Relaxed structures: Pnma Pd3B(001) on I4/mcm Mo2B(101)

1 cell of Pd3B(001) on 2 of Mo2B(101), with [100] along [010]; the film is strained by +1.1% and −4.1% in the plane and +1.8% along its normal. The learned potential PET-MAD placed the film on the substrate, for up to three pairs of terminations. DFT then relaxed up to 6 Å on each side of the interface, with the rest of the substrate held and the rest of the film rigid, and the same atoms of each slab alone.

The interface (24 B, 28 Mo and 30 Pd atoms), relaxed in r2SCAN+rVV10:
82
Lattice="-3.3442 4.4086 0 -5.8119 -4.4086 0 0 0 38.4" pbc="T T F"
Mo -8.104 -0.523 7.51
Mo -3.526 -0.523 7.51
B -3.772 -2.828 7.812
B -2.538 1.581 7.812
Mo -5.971 -2.182 7.948
Mo -4.737 2.227 7.948
Mo -5.86 0.136 9.128
Mo -1.282 0.136 9.128
B -4.753 -3.56 9.333
B -3.519 0.849 9.333
Mo -3.682 -1.543 9.761
Mo -2.448 2.866 9.761
Mo -6.01 -2.284 10.93
Mo -4.776 2.125 10.93
B -4.913 -0.24 11.31
B -0.335 -0.24 11.31
Mo -7.157 0.372 11.52
Mo -2.579 0.372 11.52
Mo -3.782 -1.69 12.743
Mo -2.549 2.719 12.743
B -6.071 -1.133 13.032
B -1.493 -1.133 13.032
Mo -6.152 -3.487 13.321
Mo -4.918 0.921 13.321
Mo -2.626 0.333 14.535
Mo -7.215 0.306 14.578
B -5.999 2.383 14.726
B -7.245 -2.015 14.783
Mo -4.983 -1.524 15.143
Mo -3.735 2.877 15.158
Mo -6.279 -3.546 16.312
Mo -5.073 0.853 16.312
Mo -2.8 -0.97 16.799
B -7.393 1.334 16.755
B -2.82 1.367 16.764
Mo -7.365 -0.996 16.963
Mo -5.034 -1.577 18.205
B -3.802 0.524 18.205
Mo -3.972 2.86 18.169
B -5.064 -3.833 18.261
Mo -1.538 1.073 18.686
Mo -6.16 1.203 18.726
B -2.878 -0.839 19.068
Pd -8.454 -0.607 20.18
Pd -3.724 0.902 20.325
Pd -5.852 -0.688 20.537
Pd -1.888 -1.226 20.89
Pd -4.131 -2.694 21.098
Pd -1.167 1.448 21.277
B -5.476 1.175 21.692
B -3.41 4.291 22.155
Pd -7.207 -0.524 22.844
Pd -4.331 -0.413 22.752
Pd -3.432 2.204 22.765
Pd -5.47 -2.761 23.583
Pd -1.755 0.005 23.554
Pd -6.004 1.792 23.666
B -1.683 2.112 24.137
B -3.846 -1.105 24.712
Pd -2.874 3.627 25.169
Pd -5.883 -0.608 25.274
Pd -3.767 0.993 25.262
Pd -4.206 -2.821 26.026
Pd -2.099 -1.206 26.04
Pd -1.183 1.423 26.141
B -5.524 1.113 26.608
B -3.353 4.308 27.156
Pd -4.355 -0.418 27.635
Pd -7.145 -0.575 27.724
Pd -3.452 2.226 27.714
Pd -5.488 -2.768 28.473
Pd -1.782 0.035 28.477
Pd -6.031 1.79 28.607
B -1.721 2.141 29.094
B -3.874 -1.062 29.648
Pd -2.859 3.638 30.054
Pd -5.895 -0.626 30.266
Pd -3.746 1.007 30.25
Pd -4.272 -2.792 30.93
Pd -2.104 -1.139 30.933
B -5.633 1.266 30.884
Pd -1.176 1.417 30.935

The strained slab of Pnma Pd3B(001) alone (10 B and 30 Pd atoms), relaxed in r2SCAN+rVV10:
40
Lattice="-3.3442 4.4086 0 -5.8119 -4.4086 0 0 0 24" pbc="T T F"
B -3.952 -0.971 6.726
Pd -5.934 -0.619 6.709
Pd -3.759 1.033 6.708
Pd -2.845 3.604 6.723
Pd -4.217 -2.854 7.403
Pd -2.069 -1.223 7.407
Pd -1.187 1.418 7.606
B -5.525 1.102 7.982
B -3.393 4.322 8.558
Pd -4.347 -0.45 9.034
Pd -7.153 -0.602 9.176
Pd -3.442 2.21 9.175
Pd -5.464 -2.812 9.928
Pd -1.773 -0.01 9.935
Pd -6.009 1.744 10.006
B -1.683 2.079 10.498
B -3.829 -1.132 11.026
Pd -2.856 3.612 11.527
Pd -5.868 -0.635 11.613
Pd -3.771 0.967 11.61
Pd -4.2 -2.844 12.373
Pd -2.094 -1.229 12.388
Pd -1.177 1.4 12.489
B -5.518 1.09 12.956
B -3.348 4.285 13.504
Pd -4.35 -0.44 13.983
Pd -7.14 -0.598 14.072
Pd -3.447 2.203 14.062
Pd -5.483 -2.791 14.821
Pd -1.776 0.013 14.825
Pd -6.026 1.767 14.955
B -1.716 2.119 15.442
B -3.869 -1.085 15.995
Pd -2.854 3.615 16.401
Pd -5.89 -0.649 16.614
Pd -3.741 0.985 16.598
B -5.627 1.243 17.232
Pd -4.267 -2.815 17.277
Pd -2.098 -1.162 17.281
Pd -1.17 1.394 17.283
